Relaxed point defects in Mo2SeTe3 (R3m)

Each is one defect in a periodic cell, named by the atoms that it adds and removes. Nearby atoms may have rearranged, and its site needn't be the most stable one. Unless it was free, the lattice is the bulk crystal's, which may come from another functional.

One interstitial Te atom (Mo32Se16Te49, charge -2), relaxed in r2SCAN+rVV10:
97
Lattice="-1.7414 -9.0485 0 -8.7069 3.0162 0 3.4828 2.0108 -27.8994" pbc="T T T"
Mo -3.494 -4.025 -27.461
Mo -5.242 -1 -27.461
Mo -6.968 -4.014 -27.417
Mo -0.013 -3.97 -27.386
Mo -1.802 -1.031 -27.383
Mo 1.738 -1.007 -27.388
Mo -3.452 1.988 -27.383
Mo -0.011 2.022 -27.387
Se -5.221 -3.005 -25.863
Se 0.004 -6.01 -25.817
Se -1.782 -3.031 -25.82
Se 1.754 -3.016 -25.824
Se -3.525 -0.015 -25.82
Se -0.027 -0.007 -25.811
Se -5.211 3.022 -25.817
Se -1.742 3.042 -25.824
Te -5.218 -5.015 -22.778
Te -1.734 -5.018 -22.778
Te -6.956 -2.003 -22.778
Te -3.475 -2 -22.775
Te 0.006 -2.005 -22.782
Te -5.219 1.018 -22.777
Te -1.739 1.016 -22.783
Te 1.749 1.015 -22.784
Mo -3.475 -6.022 -20.964
Mo 0.011 -6.023 -20.965
Mo -5.215 -3.006 -20.961
Mo -1.731 -3.005 -20.963
Mo -6.958 0.01 -20.964
Mo -3.474 0.013 -20.963
Mo 0.007 0.01 -20.969
Mo -5.215 3.03 -20.964
Te -5.216 -5.018 -19.157
Te -1.734 -5.019 -19.159
Te -6.958 -2.001 -19.157
Te -3.473 -1.999 -19.158
Te 0.009 -1.999 -19.16
Te -5.218 1.016 -19.158
Te -1.732 1.015 -19.159
Te 1.748 1.015 -19.161
Te -1.739 -7.037 -15.928
Te -6.962 -4.021 -15.929
Te -3.479 -4.02 -15.929
Te 0.003 -4.02 -15.928
Te -5.219 -1.005 -15.929
Te -1.738 -1.004 -15.929
Te -6.962 2.009 -15.928
Te -3.479 2.01 -15.927
Mo -5.215 -5.025 -14.122
Mo -1.736 -5.023 -14.12
Mo -6.958 -2.006 -14.122
Mo -3.474 -2.008 -14.12
Mo 0.005 -2.008 -14.119
Mo -5.217 1.005 -14.12
Mo -1.735 1.006 -14.119
Mo 1.746 1.006 -14.122
Te -1.735 -7.038 -12.31
Te -6.959 -4.02 -12.315
Te -3.478 -4.019 -12.308
Te 0.005 -4.021 -12.309
Te -5.218 -1.007 -12.308
Te -1.736 -1.004 -12.304
Te -6.96 2.013 -12.31
Te -3.478 2.011 -12.309
Te -6.964 -6.028 -9.074
Te -3.482 -6.041 -9.072
Te -8.696 -3.029 -9.072
Te -1.744 -3.038 -9.056
Te -6.965 -0.01 -9.075
Te -3.496 -0.004 -9.057
Te -5.248 -3.039 -9.049
Te 0.011 0 -9.042
Mo -1.726 -7.003 -7.255
Mo -3.505 -4.048 -7.256
Mo -8.678 -1.038 -7.263
Mo -5.252 -1.026 -7.257
Mo -1.743 -1.016 -7.257
Mo -6.92 1.994 -7.258
Mo -3.49 2.039 -7.263
Mo -6.988 -4.044 -7.225
Te -1.738 -3.071 -5.473
Te -3.521 0.017 -5.473
Te 0.042 0.013 -5.478
Te -6.96 -6.047 -5.391
Te -3.491 -6.044 -5.4
Te -8.707 -3.017 -5.391
Te -5.235 -3.032 -5.406
Te -6.973 -0.012 -5.4
Te -1.761 -1.014 -3.17
Se -8.732 -5.032 -1.163
Se -3.503 -8.016 -1.096
Se -5.231 -5.023 -1.147
Se -1.765 -4.995 -1.145
Se -6.974 -2.004 -1.146
Se -3.523 -2.023 -1.058
Se -8.702 0.989 -1.098
Se -5.217 0.983 -1.145

One interstitial Mo atom (Mo33Se16Te48, charge +4), relaxed in r2SCAN+rVV10:
97
Lattice="-1.7414 -9.0485 0 -8.7069 3.0162 0 3.4828 2.0108 -27.8994" pbc="T T T"
Se -1.745 -3.021 -26.367
Se -3.489 -0.001 -26.366
Se 0.008 0.004 -26.373
Se 0.005 -6.027 -26.337
Se -5.233 -3.022 -26.321
Se 1.732 -3.02 -26.329
Se -5.216 3.017 -26.337
Se -1.748 3.009 -26.329
Mo -1.743 -1.008 -24.912
Te -5.236 -5.038 -22.942
Te -1.745 -5.016 -22.94
Te -6.981 -2.019 -22.942
Te -3.456 -1.996 -22.917
Te -0.037 -1.992 -22.896
Te -5.216 0.995 -22.94
Te -1.743 0.963 -22.896
Te 1.731 0.998 -22.924
Mo -0.013 -6.03 -21.112
Mo -5.232 -3.022 -21.131
Mo -1.75 -3.042 -21.076
Mo 1.755 -3.02 -21.12
Mo -3.509 0.005 -21.076
Mo 0.015 0.008 -21.066
Mo -5.227 3.002 -21.112
Mo -1.737 3.028 -21.12
Te -5.225 -5.025 -19.299
Te -1.748 -5.045 -19.264
Te -6.964 -2.014 -19.299
Te -3.506 -2.025 -19.269
Te 0.003 -2.027 -19.27
Te -5.242 1.006 -19.264
Te -1.753 1.015 -19.27
Te 1.756 1.013 -19.268
Te -1.707 -7.021 -15.626
Te -6.932 -4.003 -15.627
Te -3.449 -4.005 -15.628
Te 0.032 -4.006 -15.628
Te -5.191 -0.987 -15.627
Te -1.709 -0.987 -15.629
Te -6.933 2.03 -15.627
Te -3.452 2.029 -15.627
Mo -8.669 -5.006 -13.789
Mo -5.187 -5.007 -13.789
Mo -1.705 -5.007 -13.789
Mo -6.929 -1.99 -13.788
Mo -3.446 -1.991 -13.79
Mo 0.036 -1.991 -13.79
Mo -5.188 1.026 -13.789
Mo -1.705 1.025 -13.79
Te -1.709 -7.02 -11.996
Te -6.932 -4.004 -11.994
Te -3.45 -4.003 -11.995
Te 0.032 -4.004 -11.993
Te -5.19 -0.987 -11.995
Te -1.709 -0.987 -11.996
Te -6.934 2.029 -11.996
Te -3.45 2.029 -11.994
Te -7.001 -6.053 -8.754
Te -3.52 -6.054 -8.75
Te -8.742 -3.037 -8.754
Te -5.261 -3.037 -8.751
Te -1.777 -3.037 -8.754
Te -7.002 -0.022 -8.75
Te -3.518 -0.021 -8.754
Te -0.037 -0.021 -8.751
Mo -1.77 -7.054 -6.952
Mo -6.994 -4.038 -6.952
Mo -3.511 -4.038 -6.951
Mo -0.029 -4.039 -6.953
Mo -5.252 -1.022 -6.951
Mo -1.77 -1.022 -6.952
Mo -6.994 1.994 -6.952
Mo -3.512 1.994 -6.953
Te -3.514 -6.051 -5.116
Te -6.995 -6.05 -5.117
Te -8.737 -3.034 -5.117
Te -5.253 -3.033 -5.115
Te -1.77 -3.034 -5.117
Te -6.997 -0.019 -5.116
Te -3.513 -0.016 -5.116
Te -0.029 -0.017 -5.117
Se -3.471 -8.043 -1.657
Se -8.722 -5.036 -1.65
Se -5.234 -5.049 -1.654
Se -1.74 -5.031 -1.66
Se -6.989 -2.009 -1.653
Se -3.463 -2 -1.656
Se -8.7 1.015 -1.657
Se -5.226 1.008 -1.66
Mo -5.222 -3.016 -0.074
Mo -6.993 -6.048 -0.031
Mo -3.464 -6.038 -0.044
Mo -8.733 -3.033 -0.031
Mo -1.717 -3.032 -0.043
Mo -6.96 0.018 -0.043
Mo -3.484 0.028 -0.043
Mo -0.003 -0.002 -0.034

Se in place of one Mo atom (Mo31Se17Te48, charge +2), relaxed in r2SCAN+rVV10:
96
Lattice="-1.7414 -9.0485 0 -8.7069 3.0162 0 3.4828 2.0108 -27.8994" pbc="T T T"
Mo -6.96 -4.017 -27.869
Mo -3.477 -4.017 -27.868
Mo 0.005 -4.017 -27.869
Mo -5.219 -1.001 -27.869
Mo -1.736 -1.001 -27.868
Mo 1.747 -1.002 -27.869
Mo -3.477 2.015 -27.869
Mo 0.005 2.015 -27.869
Se 0.005 -6.028 -26.265
Se -5.22 -3.012 -26.265
Se -1.736 -3.013 -26.265
Se 1.746 -3.013 -26.265
Se -3.479 0.004 -26.265
Se 0.005 0.004 -26.265
Se -5.219 3.02 -26.265
Se -1.737 3.02 -26.265
Te -5.227 -5.022 -22.913
Te -1.745 -5.023 -22.909
Te -6.967 -2.012 -22.908
Te -3.486 -2.01 -22.917
Te -0.004 -2.009 -22.914
Te -5.228 1.011 -22.909
Te -1.743 1.005 -22.911
Te 1.742 1.009 -22.913
Mo -0.001 -6.029 -21.083
Mo -5.216 -3.013 -21.082
Mo -1.745 -3.006 -21.087
Mo 1.737 -3.013 -21.088
Mo -3.483 -0.003 -21.087
Mo 0.006 0.002 -21.088
Mo -5.22 3.026 -21.084
Mo -1.747 3.022 -21.089
Te -5.214 -5.017 -19.26
Te -1.756 -5.019 -19.273
Te -6.967 -2.008 -19.274
Te -3.483 -2.009 -19.257
Te -0.003 -2.006 -19.273
Te -5.225 1.007 -19.28
Te -1.744 1.004 -19.285
Te 1.743 1.01 -19.272
Te -1.746 -7.109 -15.865
Te -3.487 1.914 -15.87
Te -6.984 -4.051 -15.757
Te -0.046 -4.024 -15.827
Te -5.445 -1.024 -15.829
Te -1.509 -1 -15.806
Te -6.905 2.026 -15.801
Te -3.489 -4.072 -15.49
Mo -5.38 -5.266 -13.955
Mo -1.571 -5.223 -13.956
Mo 0.184 -2.057 -13.932
Mo -7.145 -2.037 -13.934
Se -3.508 -0.99 -13.923
Mo -5.223 1.034 -13.93
Mo 1.698 1.006 -13.937
Mo -1.694 1.079 -13.94
Te -3.494 -3.989 -12.56
Te -6.97 -4.052 -12.126
Te -0.058 -4.029 -12.056
Te -1.503 -0.975 -12.057
Te -6.907 2.036 -12.069
Te -1.749 -7.081 -12.029
Te -5.448 -1.008 -12.031
Te -3.475 1.943 -12.021
Te -6.958 -6.031 -8.655
Te -3.479 -6.017 -8.666
Te -8.705 -3.011 -8.658
Te -5.214 -3.02 -8.668
Te -1.749 -3.015 -8.658
Te -3.476 -0.007 -8.659
Te -6.969 0.005 -8.65
Te 0.009 -0.003 -8.637
Mo -5.214 -7.038 -6.848
Mo -1.738 -7.029 -6.843
Mo -6.958 -4.014 -6.846
Mo -3.48 -4.018 -6.838
Mo -8.708 -1 -6.84
Mo -5.222 -1.007 -6.847
Mo -1.737 -1.007 -6.836
Mo -6.951 2.013 -6.833
Te -6.954 -6.028 -5.018
Te -3.481 -6.033 -5.015
Te -8.703 -3.016 -5.018
Te -5.224 -3.013 -5.015
Te -1.74 -3.016 -5.01
Te -6.963 -0.002 -5.015
Te -3.483 0.001 -5.019
Te 0.005 0.004 -5.015
Se -3.478 -8.039 -1.576
Se -8.702 -5.023 -1.576
Se -5.219 -5.023 -1.576
Se -1.737 -5.024 -1.576
Se -6.961 -2.007 -1.575
Se -3.478 -2.007 -1.576
Se -8.702 1.009 -1.576
Se -5.22 1.009 -1.576

Se in place of one Mo atom (Mo31Se17Te48, charge -2), relaxed in r2SCAN+rVV10:
96
Lattice="-1.7414 -9.0485 0 -8.7069 3.0162 0 3.4828 2.0108 -27.8994" pbc="T T T"
Mo -6.967 -4.023 -27.877
Mo -3.484 -4.023 -27.877
Mo -0.001 -4.023 -27.877
Mo -5.225 -1.007 -27.877
Mo -1.743 -1.006 -27.877
Mo 1.74 -1.007 -27.877
Mo -3.484 2.009 -27.878
Mo -0.001 2.01 -27.877
Se 0.001 -6.032 -26.281
Se -5.223 -3.016 -26.281
Se -1.74 -3.016 -26.281
Se 1.742 -3.016 -26.281
Se -3.482 0 -26.281
Se 0.001 0 -26.281
Se -5.223 3.016 -26.281
Se -1.741 3.016 -26.281
Te -5.222 -5.031 -22.958
Te -1.745 -5.031 -22.958
Te -6.964 -2.019 -22.956
Te -3.481 -2.019 -22.955
Te -0.003 -2.019 -22.955
Te -5.225 1 -22.959
Te -1.741 1.003 -22.958
Te 1.741 1 -22.959
Mo -0.002 -6.035 -21.139
Mo -5.218 -3.022 -21.132
Mo -1.742 -3.025 -21.13
Mo 1.745 -3.023 -21.136
Mo -3.478 -0.005 -21.139
Mo 0.002 -0.003 -21.136
Mo -5.218 3.015 -21.139
Mo -1.739 3.017 -21.132
Te -5.222 -5.031 -19.306
Te -1.745 -5.035 -19.304
Te -6.968 -2.019 -19.317
Te -3.482 -2.014 -19.306
Te 0.002 -2.016 -19.317
Te -5.222 1 -19.323
Te -1.74 1.001 -19.318
Te 1.744 1.003 -19.318
Te -5.445 -0.981 -15.899
Te -1.544 -0.984 -15.855
Te -6.916 2.041 -15.852
Te -1.719 -7.058 -15.827
Te -0.074 -4.003 -15.83
Te -3.469 1.966 -15.833
Te -3.48 -4.075 -15.746
Te -6.933 -4.028 -15.747
Mo -5.22 -5.159 -13.967
Mo -1.679 -5.101 -13.965
Mo -7.129 -1.986 -13.974
Mo 0.172 -2.018 -13.973
Se -3.531 -1.086 -13.985
Mo -5.262 1.027 -13.97
Mo -1.685 1.036 -13.972
Mo 1.729 0.973 -13.967
Te -3.479 -4.07 -12.194
Te -6.933 -4.026 -12.191
Te -1.722 -7.064 -12.112
Te -0.061 -4.002 -12.112
Te -5.43 -0.989 -12.058
Te -1.555 -0.996 -12.102
Te -6.918 2.038 -12.091
Te -3.467 1.961 -12.109
Te -6.962 -6.033 -8.578
Te -3.478 -6.036 -8.593
Te -8.706 -3.017 -8.581
Te -5.221 -3.017 -8.587
Te -1.746 -3.017 -8.584
Te -6.969 0.003 -8.571
Te -3.481 -0.006 -8.582
Te 0.002 -0.001 -8.571
Mo -5.213 -7.039 -6.759
Mo -1.741 -7.035 -6.754
Mo -6.958 -4.018 -6.759
Mo -3.48 -4.027 -6.762
Mo -8.708 -1.002 -6.756
Mo -5.221 -1.006 -6.756
Mo -1.738 -1.007 -6.754
Mo -6.961 2.013 -6.751
Te -6.958 -6.032 -4.938
Te -3.481 -6.032 -4.935
Te -8.704 -3.016 -4.938
Te -5.22 -3.018 -4.938
Te -1.745 -3.019 -4.936
Te -6.965 -0.002 -4.934
Te -3.481 0 -4.936
Te 0.001 0 -4.933
Se -3.482 -8.043 -1.576
Se -8.706 -5.027 -1.576
Se -5.223 -5.027 -1.575
Se -1.74 -5.027 -1.576
Se -6.965 -2.011 -1.576
Se -3.482 -2.01 -1.576
Se -8.706 1.006 -1.576
Se -5.224 1.006 -1.576

Se in place of one Mo atom (Mo31Se17Te48, charge +1, atomic moments summing to 0.7 μB), loosely relaxed in r2SCAN+rVV10:
96
Lattice="-1.7414 -9.0485 0 -8.7069 3.0162 0 3.4828 2.0108 -27.8994" pbc="T T T"
Mo -6.962 -4.017 -27.875
Mo -3.479 -4.017 -27.874
Mo 0.004 -4.018 -27.875
Mo -5.221 -1.001 -27.875
Mo -1.738 -1.001 -27.874
Mo 1.745 -1.001 -27.875
Mo -3.479 2.015 -27.874
Mo 0.003 2.015 -27.875
Se 0.004 -6.028 -26.269
Se -5.22 -3.012 -26.269
Se -1.737 -3.012 -26.269
Se 1.745 -3.012 -26.269
Se -3.479 0.004 -26.269
Se 0.004 0.004 -26.269
Se -5.22 3.021 -26.269
Se -1.738 3.02 -26.269
Te -5.214 -5.021 -22.908
Te -1.732 -5.021 -22.903
Te -6.955 -2.009 -22.906
Te -3.473 -2.008 -22.913
Te 0.007 -2.006 -22.909
Te -5.216 1.011 -22.908
Te -1.732 1.01 -22.908
Te 1.753 1.011 -22.91
Mo 0.012 -6.028 -21.083
Mo -5.207 -3.01 -21.082
Mo -1.733 -3.006 -21.083
Mo 1.75 -3.011 -21.086
Mo -3.472 0.001 -21.088
Mo 0.014 0.006 -21.086
Mo -5.21 3.024 -21.084
Mo -1.733 3.023 -21.083
Te -5.211 -5.02 -19.263
Te -1.737 -5.021 -19.27
Te -6.954 -2.005 -19.269
Te -3.472 -2.003 -19.258
Te 0.008 -2.003 -19.27
Te -5.215 1.006 -19.276
Te -1.734 1.005 -19.277
Te 1.754 1.009 -19.27
Te -1.738 -7.119 -15.86
Te -3.486 1.895 -15.861
Te -6.978 -4.048 -15.761
Te -0.045 -4.019 -15.827
Te -5.425 -1.049 -15.808
Te -1.546 -1.035 -15.79
Te -6.909 2.009 -15.811
Te -3.494 -4.176 -15.743
Mo -5.31 -5.224 -13.992
Mo -1.639 -5.169 -13.997
Mo 1.714 0.981 -13.954
Mo -1.689 1.053 -13.951
Mo 0.171 -2.052 -13.933
Mo -7.143 -2.027 -13.935
Se -3.512 -1.042 -13.877
Mo -5.242 1.023 -13.931
Te -3.506 -3.923 -12.566
Te -6.946 -4.056 -12.153
Te -1.736 -7.057 -12.079
Te -0.09 -4.031 -12.082
Te -6.914 2.039 -12.069
Te -3.467 1.964 -12.065
Te -5.473 -0.992 -12.008
Te -1.497 -0.96 -12.039
Te -3.484 -6.019 -8.65
Te -6.966 -6.03 -8.636
Te -8.71 -3.012 -8.639
Te -5.224 -3.017 -8.645
Te -1.755 -3.014 -8.639
Te -6.98 0.006 -8.628
Te -3.485 -0.005 -8.642
Te 0 0.002 -8.621
Mo -5.221 -7.037 -6.828
Mo -1.745 -7.028 -6.822
Mo -6.964 -4.015 -6.824
Mo -3.488 -4.018 -6.818
Mo -8.718 -1.001 -6.819
Mo -5.23 -1.005 -6.825
Mo -1.745 -1.005 -6.817
Mo -6.962 2.016 -6.812
Te -6.962 -6.028 -4.999
Te -3.49 -6.032 -4.999
Te -8.711 -3.015 -4.999
Te -5.231 -3.012 -4.996
Te -1.75 -3.014 -4.992
Te -6.973 -0.001 -4.998
Te -3.491 0.001 -5.002
Te -0.005 0.005 -4.995
Se -3.479 -8.039 -1.583
Se -8.703 -5.023 -1.583
Se -5.221 -5.023 -1.582
Se -1.738 -5.023 -1.583
Se -6.962 -2.007 -1.582
Se -3.479 -2.007 -1.582
Se -8.703 1.01 -1.583
Se -5.221 1.01 -1.583

Se in place of one Mo atom (Mo31Se17Te48, charge -1, atomic moments summing to 0.8 μB), relaxed in r2SCAN+rVV10:
96
Lattice="-1.7414 -9.0485 0 -8.7069 3.0162 0 3.4828 2.0108 -27.8994" pbc="T T T"
Mo -6.966 -4.023 -27.875
Mo -3.483 -4.023 -27.875
Mo -0.001 -4.023 -27.875
Mo -5.225 -1.007 -27.875
Mo -1.742 -1.007 -27.875
Mo 1.741 -1.007 -27.875
Mo -3.484 2.009 -27.876
Mo -0.001 2.01 -27.875
Se 0.001 -6.033 -26.274
Se -5.224 -3.017 -26.274
Se -1.741 -3.017 -26.274
Se 1.742 -3.017 -26.274
Se -3.482 -0.001 -26.274
Se 0.001 0 -26.274
Se -5.223 3.016 -26.274
Se -1.741 3.016 -26.275
Te -5.223 -5.032 -22.957
Te -1.745 -5.031 -22.957
Te -6.965 -2.02 -22.954
Te -3.483 -2.02 -22.953
Te -0.003 -2.019 -22.954
Te -5.226 0.999 -22.958
Te -1.742 1.001 -22.955
Te 1.741 0.999 -22.957
Mo -0.003 -6.035 -21.138
Mo -5.22 -3.024 -21.13
Mo -1.742 -3.024 -21.129
Mo 1.744 -3.023 -21.135
Mo -3.48 -0.006 -21.137
Mo 0.003 -0.005 -21.135
Mo -5.218 3.014 -21.138
Mo -1.74 3.016 -21.131
Te -5.223 -5.033 -19.305
Te -1.745 -5.034 -19.305
Te -6.97 -2.019 -19.316
Te -3.483 -2.015 -19.306
Te 0.002 -2.016 -19.317
Te -5.223 1 -19.322
Te -1.741 1 -19.319
Te 1.745 1.003 -19.319
Te -5.452 -0.982 -15.887
Te -1.542 -0.98 -15.854
Te -1.714 -7.058 -15.824
Te -3.484 -4.08 -15.75
Te -0.079 -4.003 -15.829
Te -6.918 2.042 -15.848
Te -3.47 1.96 -15.839
Te -6.923 -4.031 -15.744
Mo -5.204 -5.168 -13.964
Mo -1.688 -5.097 -13.964
Mo -7.136 -1.983 -13.97
Mo 0.163 -2.02 -13.97
Se -3.524 -1.079 -13.983
Mo -5.263 1.027 -13.968
Mo -1.685 1.039 -13.97
Mo 1.737 0.976 -13.965
Te -3.483 -4.058 -12.213
Te -6.923 -4.029 -12.188
Te -1.716 -7.063 -12.111
Te -0.069 -4.002 -12.107
Te -5.438 -0.986 -12.063
Te -1.552 -0.986 -12.098
Te -6.919 2.039 -12.09
Te -3.469 1.954 -12.101
Te -6.96 -6.033 -8.582
Te -3.478 -6.034 -8.595
Te -8.705 -3.015 -8.584
Te -5.221 -3.017 -8.59
Te -1.745 -3.016 -8.587
Te -6.967 0.003 -8.575
Te -3.481 -0.006 -8.584
Te 0.004 -0.001 -8.573
Mo -5.213 -7.039 -6.764
Mo -1.738 -7.034 -6.76
Mo -6.958 -4.018 -6.764
Mo -3.48 -4.025 -6.767
Mo -8.707 -1.002 -6.76
Mo -5.221 -1.006 -6.761
Mo -1.738 -1.007 -6.758
Mo -6.958 2.013 -6.756
Te -6.956 -6.031 -4.943
Te -3.48 -6.032 -4.941
Te -8.702 -3.016 -4.942
Te -5.22 -3.018 -4.942
Te -1.744 -3.019 -4.94
Te -6.965 -0.001 -4.939
Te -3.481 0 -4.941
Te 0.003 0.002 -4.939
Se -3.482 -8.044 -1.579
Se -8.706 -5.028 -1.579
Se -5.224 -5.027 -1.578
Se -1.741 -5.028 -1.579
Se -6.965 -2.011 -1.579
Se -3.482 -2.011 -1.579
Se -8.707 1.005 -1.579
Se -5.224 1.005 -1.579

Te in place of one Mo atom (Mo31Se16Te49, charge +2), relaxed in r2SCAN+rVV10:
96
Lattice="-1.7414 -9.0485 0 -8.7069 3.0162 0 3.4828 2.0108 -27.8994" pbc="T T T"
Mo -6.965 -4.021 -27.869
Mo -3.482 -4.021 -27.868
Mo 0.001 -4.021 -27.869
Mo -5.223 -1.005 -27.868
Mo -1.74 -1.005 -27.868
Mo 1.742 -1.005 -27.869
Mo -3.482 2.011 -27.869
Mo 0.001 2.011 -27.869
Se 0 -6.032 -26.267
Se -5.224 -3.016 -26.267
Se -1.741 -3.016 -26.267
Se 1.741 -3.016 -26.267
Se -3.483 0 -26.267
Se 0 0 -26.267
Se -5.224 3.016 -26.267
Se -1.742 3.016 -26.267
Te -5.227 -5.027 -22.971
Te -1.746 -5.028 -22.971
Te -6.967 -2.014 -22.971
Te -3.488 -2.015 -22.972
Te -0.006 -2.013 -22.972
Te -5.227 1.001 -22.971
Te -1.746 1.001 -22.972
Te 1.738 1.003 -22.97
Mo 0 -6.03 -21.151
Mo -5.222 3.014 -21.151
Mo -5.222 -3.015 -21.144
Mo -1.746 -3.014 -21.148
Mo 1.739 -3.017 -21.15
Mo -3.483 -0.006 -21.148
Mo -0.002 -0.002 -21.148
Mo -1.743 3.014 -21.15
Te -5.224 -5.03 -19.331
Te -1.747 -5.028 -19.338
Te -6.968 -2.009 -19.331
Te -3.485 -2.012 -19.319
Te -0.005 -2.013 -19.335
Te -5.228 1 -19.338
Te -1.745 1.001 -19.335
Te 1.744 1.006 -19.341
Te -1.67 -7.065 -15.899
Te -6.947 2.077 -15.898
Te -3.493 -4.267 -15.772
Te -6.948 -4.016 -15.757
Te -0.081 -3.979 -15.821
Te -5.437 -0.899 -15.773
Te -1.51 -0.878 -15.763
Te -3.48 1.912 -15.822
Mo -5.314 -5.213 -13.951
Mo -7.166 -2.002 -13.95
Te -3.49 -2.019 -13.981
Mo 0.234 -2.011 -13.95
Mo -1.621 1.2 -13.951
Mo -1.648 -5.189 -13.945
Mo 1.7 0.976 -13.95
Mo -5.311 1.159 -13.946
Te -1.532 -0.89 -12.157
Te -3.491 -4.246 -12.145
Te -6.949 -4.017 -12.147
Te -0.071 -3.983 -12.079
Te -5.418 -0.908 -12.143
Te -3.479 1.923 -12.079
Te -1.673 -7.067 -12.008
Te -6.95 2.076 -12.008
Te -6.958 -6.032 -8.589
Te -3.477 -6.034 -8.589
Te -8.701 -3.012 -8.589
Te -5.219 -3.014 -8.597
Te -1.742 -3.012 -8.589
Te -6.963 0.004 -8.589
Te -3.479 -0.005 -8.588
Te 0.005 0.001 -8.566
Mo -5.218 -7.036 -6.769
Mo -1.732 -7.024 -6.767
Mo -6.956 -4.018 -6.774
Mo -3.479 -4.025 -6.775
Mo -8.701 -1.002 -6.77
Mo -5.225 -1.002 -6.775
Mo -1.738 -1.005 -6.765
Mo -6.948 2.01 -6.767
Te -5.22 -3.015 -4.95
Te -6.956 -6.028 -4.946
Te -3.479 -6.031 -4.944
Te -8.698 -3.012 -4.946
Te -1.74 -3.019 -4.948
Te -6.962 0.001 -4.944
Te -3.484 0 -4.948
Te 0.008 0.004 -4.949
Se -3.483 -8.043 -1.575
Se -8.707 -5.027 -1.575
Se -5.224 -5.027 -1.574
Se -1.741 -5.027 -1.575
Se -6.965 -2.011 -1.574
Se -3.483 -2.011 -1.575
Se -8.707 1.005 -1.575
Se -5.224 1.006 -1.575

Te in place of one Mo atom (Mo31Se16Te49, charge -2), relaxed in r2SCAN+rVV10:
96
Lattice="-1.7414 -9.0485 0 -8.7069 3.0162 0 3.4828 2.0108 -27.8994" pbc="T T T"
Mo -1.686 -0.995 -27.894
Mo -3.499 1.916 -27.894
Se 1.76 -3.075 -26.289
Se -1.669 -2.945 -26.253
Se -3.418 -0.036 -26.275
Se 0.043 0.03 -26.312
Se -5.241 2.843 -26.286
Se -1.867 3.062 -26.302
Se -0.314 -5.931 -26.195
Se -4.967 -2.928 -26.229
Te -5.233 -5.024 -22.978
Te -1.752 -5.018 -22.961
Te -6.966 -2.015 -22.977
Te -3.48 -2.007 -22.955
Te 0.003 -2.007 -22.969
Te -5.221 0.999 -22.974
Te -1.742 1.009 -22.97
Te 1.745 1.008 -22.981
Mo 0.001 -6.029 -21.147
Mo -5.224 -3.016 -21.141
Mo -1.737 -3.011 -21.137
Mo 1.748 -3.018 -21.146
Mo -3.48 0.005 -21.137
Mo 0.01 0.009 -21.146
Mo -5.223 3.016 -21.149
Mo -1.745 3.024 -21.144
Te -5.228 -5.027 -19.323
Te -1.743 -5.027 -19.323
Te -6.968 -2.01 -19.324
Te -3.483 -2.009 -19.32
Te 0.007 -2.006 -19.326
Te -5.226 1.007 -19.323
Te -1.737 1.011 -19.325
Te 1.746 1.009 -19.327
Te -1.743 -7.038 -15.774
Te -6.965 -4.021 -15.775
Te -3.485 -4.023 -15.776
Te 0 -4.021 -15.774
Te -5.227 -1.005 -15.773
Te -1.742 -1.006 -15.774
Te -6.966 2.011 -15.772
Te -3.482 2.012 -15.775
Mo -8.703 -5.023 -13.948
Mo -5.22 -5.025 -13.948
Mo -1.739 -5.025 -13.949
Mo -6.963 -2.01 -13.948
Mo -3.481 -2.011 -13.949
Mo 0.003 -2.01 -13.947
Mo -5.219 1.008 -13.949
Mo -1.738 1.008 -13.948
Te -1.741 -7.037 -12.125
Te -6.966 -4.022 -12.122
Te -3.482 -4.023 -12.125
Te -0.002 -4.024 -12.124
Te -5.225 -1.005 -12.126
Te -1.743 -1.006 -12.126
Te -6.965 2.01 -12.127
Te -3.483 2.01 -12.124
Te -6.969 -6.039 -8.563
Te -3.48 -6.036 -8.568
Te -8.709 -3.017 -8.567
Te -5.227 -3.021 -8.57
Te -1.742 -3.017 -8.568
Te -6.971 0.001 -8.567
Te -3.482 -0.004 -8.569
Te -0.001 -0.005 -8.564
Mo -5.226 -1.005 -6.753
Mo -5.218 -7.041 -6.747
Mo -1.736 -7.043 -6.745
Mo -6.966 -4.023 -6.746
Mo -3.478 -4.023 -6.75
Mo -8.707 -1.003 -6.743
Mo -1.738 -1.007 -6.742
Mo -6.968 2.007 -6.738
Te -6.961 -6.037 -4.926
Te -3.478 -6.034 -4.928
Te -8.708 -3.017 -4.921
Te -5.223 -3.016 -4.928
Te -1.744 -3.019 -4.916
Te -6.967 -0.009 -4.916
Te -3.492 -0.007 -4.924
Te -0.002 -0.003 -4.905
Se -3.824 -7.926 -1.722
Se -8.428 -4.925 -1.683
Se -1.723 -5.084 -1.609
Se -5.15 -4.95 -1.642
Se -6.898 -2.046 -1.618
Se -3.44 -1.982 -1.583
Se -8.724 0.82 -1.618
Se -5.359 1.053 -1.592
Te -1.818 -8.53 -0.014
Mo -6.802 -5.972 0.002
Mo -3.517 -5.983 0.001
Mo -1.753 -3.118 0.002
Mo -8.617 -2.987 0.002
Mo -3.667 0.041 -0.001
